Relaxed surfaces of Ca6Au5Sb (Immm)

Miller indices refer to the conventional cell with roughly a = 5.2 Å, b = 7.4 Å, c = 15.7 Å. A slab's termination, or an adsorbate's site, needn't be the most stable one. Unless it was free, the lattice is the bulk crystal's, which may come from another functional.

A (001) slab (10 Au, 12 Ca and 2 Sb atoms), relaxed in r2SCAN with the first 8 atoms held:
24
Lattice="5.1058 0 0 0 7.3781 0 0 0 28.0069" pbc="T T F"
Sb 0 0 12.722
Ca 2.553 1.896 12.722
Au 0 3.689 12.722
Ca 2.553 5.482 12.722
Ca 0 1.863 15.348
Au 2.553 3.689 15.285
Ca 0 5.515 15.348
Au 2.553 0 15.412
Ca 2.553 1.872 7.493
Ca 2.553 5.506 7.493
Au 0 0 7.787
Au 0 3.689 7.76
Au 2.553 0 9.83
Au 2.553 3.689 10.031
Ca 0 1.877 10.137
Ca 0 5.501 10.137
Au 0 3.689 17.813
Ca 2.553 1.884 17.874
Ca 2.553 5.495 17.874
Au 0 0 18.036
Au 2.553 0 20.097
Ca 0 1.877 20.479
Ca 0 5.501 20.479
Sb 2.553 3.689 20.731

A (001) slab (10 Au, 12 Ca and 2 Sb atoms), relaxed in r2SCAN:
24
Lattice="5.1058 0 0 0 7.3781 0 0 0 28.1752" pbc="T T F"
Ca 0 1.872 7.525
Ca 0 5.506 7.525
Au 2.553 0 7.736
Au 2.553 3.689 7.901
Au 0 3.689 10.028
Sb 0 0 10.094
Ca 2.553 1.892 10.261
Ca 2.553 5.486 10.261
Ca 0 1.86 12.786
Au 2.553 3.689 12.84
Ca 0 5.518 12.786
Au 2.553 0 12.973
Au 0 3.689 15.203
Au 0 0 15.335
Ca 2.553 1.829 15.389
Ca 2.553 5.549 15.389
Ca 0 1.797 17.914
Ca 0 5.581 17.914
Au 2.553 0 18.147
Sb 2.553 3.689 18.081
Au 0 0 20.274
Au 0 3.689 20.439
Ca 2.553 1.817 20.65
Ca 2.553 5.561 20.65

A (123) slab (20 Au, 24 Ca and 4 Sb atoms), relaxed in r2SCAN:
48
Lattice="8.9762 0 0 0.128 12.5975 0 0 0 22.8889" pbc="T T F"
Sb 2.176 0.121 7.308
Ca 2.366 3.261 7.505
Ca 8.266 5.273 7.491
Ca 5.281 7.397 7.548
Ca 8.304 11.554 7.544
Ca 5.22 1.097 7.608
Ca 2.31 9.53 7.561
Au 8.107 2.085 7.814
Au 2.335 6.425 7.787
Au 5.308 4.26 7.902
Au 8.313 8.4 7.862
Au 5.362 10.504 7.871
Au 6.7 6.273 9.904
Sb 0.787 4.183 10.043
Au 3.788 8.442 9.987
Au 0.78 10.477 10.048
Au 6.866 12.534 10.05
Au 3.847 2.141 10.144
Ca 0.759 0.983 10.17
Ca 0.841 7.389 10.206
Ca 6.778 9.462 10.193
Ca 3.812 11.602 10.176
Ca 6.729 3.102 10.261
Ca 3.812 5.29 10.255
Ca 5.292 7.307 12.633
Ca 2.375 9.495 12.627
Ca 5.292 0.995 12.713
Ca 2.326 3.135 12.696
Ca 8.263 5.209 12.683
Au 5.258 10.456 12.745
Ca 8.346 11.615 12.719
Au 2.239 0.064 12.839
Au 8.324 2.121 12.84
Sb 8.318 8.414 12.846
Au 5.317 4.155 12.902
Au 2.404 6.324 12.985
Au 3.743 2.094 15.018
Au 0.791 4.198 15.027
Au 3.797 8.337 14.987
Au 6.769 6.172 15.102
Au 0.998 10.512 15.075
Ca 0.8 1.043 15.345
Ca 6.795 3.068 15.327
Ca 3.823 5.2 15.341
Ca 3.884 11.5 15.28
Ca 0.838 7.325 15.397
Ca 6.739 9.337 15.384
Sb 6.928 12.476 15.581

A (013) slab (30 Au, 36 Ca and 6 Sb atoms), relaxed in r2SCAN:
72
Lattice="10.2116 0 0 2.5529 13.5251 0 0 0 27.7436" pbc="T T F"
Au 5.226 1.566 7.891
Au 10.144 1.707 7.908
Au 2.536 5.8 7.939
Ca 2.606 2.911 8.445
Ca 7.642 3.126 8.586
Ca 5.016 7.396 8.593
Ca 10.288 7.409 8.596
Ca 7.636 12.226 8.61
Ca 2.562 12.326 8.586
Sb 7.655 9.065 9.161
Sb 2.547 9.235 9.26
Au 7.643 0.077 9.708
Au 10.255 4.534 9.684
Au 2.56 0.021 9.816
Au 5.084 4.551 9.756
Ca 5.109 1.574 10.748
Ca 5.123 10.534 10.684
Ca 10.189 10.562 10.68
Ca 10.214 1.594 10.761
Ca 2.552 6.088 10.818
Ca 7.661 6.102 10.772
Au 2.565 3.155 11.467
Au 7.65 3.145 11.629
Au 2.581 12.03 11.698
Au 7.633 12.043 11.734
Au 5.113 7.514 11.874
Au 10.205 7.534 11.872
Ca 2.54 0 12.841
Ca 5.108 4.615 12.84
Ca 10.209 4.626 12.809
Ca 2.552 9.089 12.774
Ca 7.66 9.081 12.784
Ca 10.227 13.492 12.765
Au 5.11 10.561 13.785
Au 10.209 10.552 13.821
Sb 5.144 1.544 13.861
Sb 10.173 1.593 13.883
Au 7.661 6.11 13.922
Au 2.548 6.1 13.958
Ca 2.566 3.137 14.903
Ca 2.551 12.046 14.904
Ca 7.662 12.036 14.934
Ca 7.643 3.17 14.978
Ca 5.107 7.572 14.97
Ca 10.211 7.581 14.96
Au 2.545 9.148 15.87
Au 7.665 9.127 15.871
Au 5.078 4.632 16.046
Au 10.238 4.618 16.009
Au 10.22 13.516 16.115
Au 5.093 13.507 16.277
Ca 5.107 10.573 16.925
Ca 5.104 1.542 16.983
Ca 10.208 1.562 16.995
Ca 10.209 10.56 16.972
Ca 2.535 6.128 17.06
Ca 7.681 6.1 17.063
Au 2.546 3.115 17.928
Au 7.674 3.059 18.035
Au 2.575 12.111 17.988
Au 7.615 12.128 18.06
Sb 5.112 7.426 18.484
Sb 10.215 7.596 18.583
Ca 10.234 4.435 19.133
Ca 7.582 9.252 19.148
Ca 7.675 0.011 19.158
Ca 5.096 4.335 19.157
Ca 2.642 9.265 19.151
Ca 2.5 0.225 19.299
Au 5.174 1.43 19.835
Au 5.123 10.861 19.804
Au 10.091 1.57 19.853
